Relaxed structures: I-42d MgGeP2(001) on P63/mmc K3P(10-11)

4 cells of MgGeP2(001) on 2 of K3P(10-11), with [010] along [1-210]; the film is strained by −1.8% and −3.4% in the plane and +3.5% along its normal. The learned potential PET-MAD placed the film on the substrate, for up to three pairs of terminations. DFT then relaxed up to 6 Å on each side of the interface, with the rest of the substrate held and the rest of the film rigid, and the same atoms of each slab alone.

The interface (28 Ge, 72 K, 28 Mg and 80 P atoms), relaxed in r2SCAN+rVV10:
208
Lattice="5.6418 0 0 0 22.2003 0 0 0 60.48" pbc="T T F"
K 2.811 4.477 7.768
K 5.632 15.577 7.768
K 5.638 7.735 8.119
K 2.817 18.836 8.119
K 0 0.219 8.186
K 2.821 11.319 8.186
P 2.814 1.785 9.366
P 5.635 12.885 9.366
P 2.813 7.678 9.755
P 5.634 18.778 9.755
K 5.635 2.841 10.473
K 2.814 13.941 10.473
K 0.001 10.049 10.642
K 2.822 21.149 10.642
K 2.82 4.835 11.375
K 5.641 15.935 11.375
K 5.641 6.949 11.952
K 2.82 18.049 11.952
K 2.823 9.302 12.662
K 0.002 20.403 12.662
K 2.819 1.795 12.783
K 5.64 12.895 12.783
P 0 4.018 13.478
P 2.821 15.118 13.478
P 0 9.927 14.209
P 2.821 21.027 14.209
K 0 1.055 14.93
K 2.821 4.735 14.94
K 2.821 12.155 14.93
K 0 15.835 14.94
K 0 6.963 15.661
K 2.821 18.064 15.661
K 2.821 9.132 16.412
K 0 20.232 16.412
K 2.821 0.26 17.134
K 0 3.94 17.143
K 0 11.361 17.134
K 2.821 15.041 17.143
P 2.821 6.169 17.865
P 0 17.269 17.865
P 0 0.977 18.596
P 2.821 12.077 18.596
K 2.821 3.206 19.317
K 0 6.886 19.327
K 0 14.306 19.317
K 2.821 17.986 19.327
K 2.821 9.114 20.049
K 0 20.214 20.049
K 2.821 0.183 20.799
K 0 11.283 20.799
K 0 2.411 21.521
K 2.821 6.091 21.531
K 2.821 13.511 21.521
K 0 17.191 21.531
P 0 8.319 22.252
P 2.821 19.42 22.252
P 2.821 3.128 22.983
P 0 14.228 22.983
K 0 5.356 23.705
K 2.821 9.036 23.714
K 2.821 16.456 23.705
K 0 20.137 23.714
K 2.821 0.164 24.436
K 0 11.265 24.436
K 0 2.333 25.186
K 2.821 13.433 25.186
K 2.821 4.561 25.908
K 0 8.242 25.918
K 0 15.662 25.908
K 2.821 19.342 25.918
P 2.821 10.47 26.639
P 0 21.57 26.639
P 0 5.278 27.37
P 2.821 16.379 27.37
K 2.909 22.069 28.137
K 2.675 7.552 28.166
K 5.633 18.713 28.15
K 5.603 10.914 28.271
K 0.138 2.147 28.56
K 2.906 13.165 29.009
K 2.783 4.362 29.263
K 0.098 15.661 29.359
K 5.341 6.549 30.356
P 3.515 1.556 30.676
K 0.301 21.534 30.694
P 0.183 12.925 30.874
K 2.819 17.502 30.924
K 1.951 10.077 31.46
P 2.432 6.809 31.743
K 1.006 2.644 32.038
P 0.002 18.266 32.082
P 4.935 11.747 32.457
K 4.014 4.279 32.566
K 3.163 21.195 32.808
K 4.948 15.22 33.053
P 1.113 5.711 33.16
K 2.203 12.968 33.341
K 4.38 8.67 33.525
P 0.284 0.293 33.696
P 1.487 18.112 33.787
Mg 4.62 18.415 34.483
Ge 2.003 15.863 34.622
Ge 1.661 9.986 34.799
Ge 2.145 4.169 34.911
Mg 4.291 1.77 34.978
Mg 5.125 12.218 35.02
Mg 0.011 6.315 35.385
Ge 1.117 21.437 35.395
P 0.409 14.478 35.992
P 0.204 3.445 36.117
P 3.197 5.866 36.169
P 0.301 8.77 36.247
P 3.118 11.27 36.205
P 3.339 16.972 36.161
P 2.963 0.143 36.35
P 5.639 19.788 36.403
Mg 1.765 12.948 37.535
Ge 4.609 15.579 37.531
Mg 1.712 18.309 37.526
Mg 1.551 1.861 37.578
Ge 4.546 10.051 37.635
Ge 4.487 4.606 37.664
Mg 1.829 7.384 37.681
Ge 4.361 21.129 37.785
P 0.176 11.512 38.939
P 0.089 0.363 38.993
P 3.247 3.143 38.97
P 0.173 5.951 38.992
P 3.298 14.28 38.978
P 0.151 16.989 38.981
P 3.304 8.745 39.07
P 3.136 19.71 39.073
Ge 4.517 1.756 40.374
Mg 1.696 4.534 40.368
Ge 4.517 7.306 40.374
Mg 1.696 10.084 40.368
Ge 4.517 12.856 40.374
Mg 1.696 15.634 40.368
Ge 4.517 18.406 40.374
Mg 1.696 21.184 40.368
P 3.104 0.526 41.739
P 0.288 2.986 41.74
P 3.104 6.077 41.739
P 0.288 8.537 41.74
P 3.104 11.627 41.739
P 0.288 14.087 41.74
P 3.104 17.177 41.739
P 0.288 19.637 41.74
Ge 1.697 1.756 43.112
Mg 4.517 4.532 43.108
Ge 1.697 7.307 43.112
Mg 4.517 10.082 43.108
Ge 1.697 12.857 43.112
Mg 4.517 15.632 43.108
Ge 1.697 18.407 43.112
Mg 4.517 21.182 43.108
P 0.445 0.368 44.479
P 2.945 3.146 44.479
P 0.445 5.918 44.479
P 2.945 8.696 44.479
P 0.445 11.468 44.479
P 2.945 14.246 44.479
P 0.445 17.018 44.479
P 2.945 19.796 44.479
Mg 4.516 1.759 45.847
Mg 4.516 7.309 45.847
Mg 4.516 12.859 45.847
Mg 4.516 18.409 45.847
Ge 1.696 4.531 45.853
Ge 1.696 10.081 45.853
Ge 1.696 15.631 45.853
Ge 1.696 21.181 45.853
P 3.109 0.232 47.196
P 0.315 3.258 47.245
P 3.109 5.782 47.196
P 0.315 8.808 47.245
P 3.109 11.332 47.196
P 0.315 14.358 47.245
P 3.109 16.882 47.196
P 0.315 19.908 47.245
Ge 4.499 4.529 48.536
Ge 4.499 10.079 48.536
Ge 4.499 15.629 48.536
Ge 4.499 21.179 48.536
Mg 1.793 1.77 48.673
Mg 1.793 7.32 48.673
Mg 1.793 12.87 48.673
Mg 1.793 18.42 48.673
P 0.138 0.323 49.907
P 0.138 5.873 49.907
P 0.138 11.423 49.907
P 0.138 16.973 49.907
P 3.248 3.292 50.096
P 3.248 8.842 50.096
P 3.248 14.392 50.096
P 3.248 19.942 50.096
Ge 4.948 2.078 51.1
Ge 4.948 7.628 51.1
Ge 4.948 13.178 51.1
Ge 4.948 18.728 51.1
Mg 1.421 4.481 51.577
Mg 1.421 10.032 51.577
Mg 1.421 15.582 51.577
Mg 1.421 21.132 51.577
P 0.706 2.366 52.732
P 0.706 7.916 52.732
P 0.706 13.466 52.732
P 0.706 19.016 52.732

The strained slab of I-42d MgGeP2(001) alone (28 Ge, 28 Mg and 56 P atoms), relaxed in r2SCAN+rVV10:
112
Lattice="5.6418 0 0 0 22.2003 0 0 0 33.6" pbc="T T F"
P 1.274 12.001 7.309
P 1.135 17.495 7.261
P 0.717 1.176 7.414
P 2.028 5.472 7.98
Mg 4.681 12.581 8.316
Mg 4.553 18.098 8.28
Mg 4.209 1.828 8.615
Ge 1.915 3.2 8.644
Mg 5.511 6.572 8.779
Ge 1.435 16.039 8.828
Ge 1.582 10.522 8.855
Ge 1.213 21.83 8.929
P 0.076 19.978 9.742
P 3.277 5.985 9.784
P 0.184 14.389 9.847
P 0.365 8.854 9.88
P 3.333 11.34 10.038
P 3.197 16.869 10.011
P 3.056 0.188 10.087
P 0.109 3.013 10.137
Mg 1.737 12.919 11.228
Mg 1.631 18.496 11.154
Ge 4.486 4.551 11.277
Mg 1.844 7.36 11.323
Ge 4.639 10.018 11.396
Ge 4.549 15.6 11.4
Ge 4.432 21.076 11.379
Mg 1.662 1.715 11.538
P 0.154 5.941 12.637
P 3.293 3.165 12.741
P 0.226 11.498 12.694
P 3.272 14.227 12.733
P 0.195 17.045 12.677
P 3.197 19.698 12.724
P 0.068 0.237 12.771
P 3.325 8.721 12.768
Ge 4.533 1.733 14.091
Mg 1.711 4.511 14.084
Ge 4.533 7.283 14.091
Mg 1.711 10.061 14.084
Ge 4.533 12.833 14.091
Mg 1.711 15.611 14.084
Ge 4.533 18.383 14.091
Mg 1.711 21.161 14.084
P 3.12 0.503 15.456
P 0.304 2.963 15.456
P 3.12 6.053 15.456
P 0.304 8.513 15.456
P 3.12 11.603 15.456
P 0.304 14.063 15.456
P 3.12 17.153 15.456
P 0.304 19.613 15.456
Ge 1.712 1.733 16.828
Mg 4.532 4.508 16.825
Ge 1.712 7.283 16.828
Mg 4.532 10.058 16.825
Ge 1.712 12.833 16.828
Mg 4.532 15.608 16.825
Ge 1.712 18.383 16.828
Mg 4.532 21.158 16.825
P 0.46 0.344 18.196
P 2.96 3.123 18.196
P 0.46 5.894 18.196
P 2.96 8.673 18.196
P 0.46 11.444 18.196
P 2.96 14.223 18.196
P 0.46 16.994 18.196
P 2.96 19.773 18.196
Mg 4.532 1.736 19.564
Ge 1.712 4.508 19.57
Mg 4.532 7.285 19.564
Ge 1.712 10.058 19.57
Mg 4.532 12.836 19.564
Ge 1.712 15.608 19.57
Mg 4.532 18.386 19.564
Ge 1.712 21.158 19.57
P 3.125 0.208 20.913
P 3.125 5.758 20.913
P 3.125 11.308 20.913
P 3.125 16.858 20.913
P 0.331 3.234 20.961
P 0.331 8.784 20.961
P 0.331 14.334 20.961
P 0.331 19.884 20.961
Ge 4.515 4.505 22.253
Ge 4.515 10.055 22.253
Ge 4.515 15.605 22.253
Ge 4.515 21.155 22.253
Mg 1.809 1.747 22.389
Mg 1.809 7.297 22.389
Mg 1.809 12.847 22.389
Mg 1.809 18.397 22.389
P 0.153 0.299 23.623
P 0.153 5.849 23.623
P 0.153 11.399 23.623
P 0.153 16.95 23.623
P 3.263 3.269 23.812
P 3.263 8.819 23.812
P 3.263 14.369 23.812
P 3.263 19.919 23.812
Ge 4.964 2.054 24.816
Ge 4.964 7.605 24.816
Ge 4.964 13.155 24.816
Ge 4.964 18.705 24.816
Mg 1.437 4.458 25.294
Mg 1.437 10.008 25.294
Mg 1.437 15.558 25.294
Mg 1.437 21.108 25.294
P 0.722 2.343 26.449
P 0.722 7.893 26.449
P 0.722 13.443 26.449
P 0.722 18.993 26.449
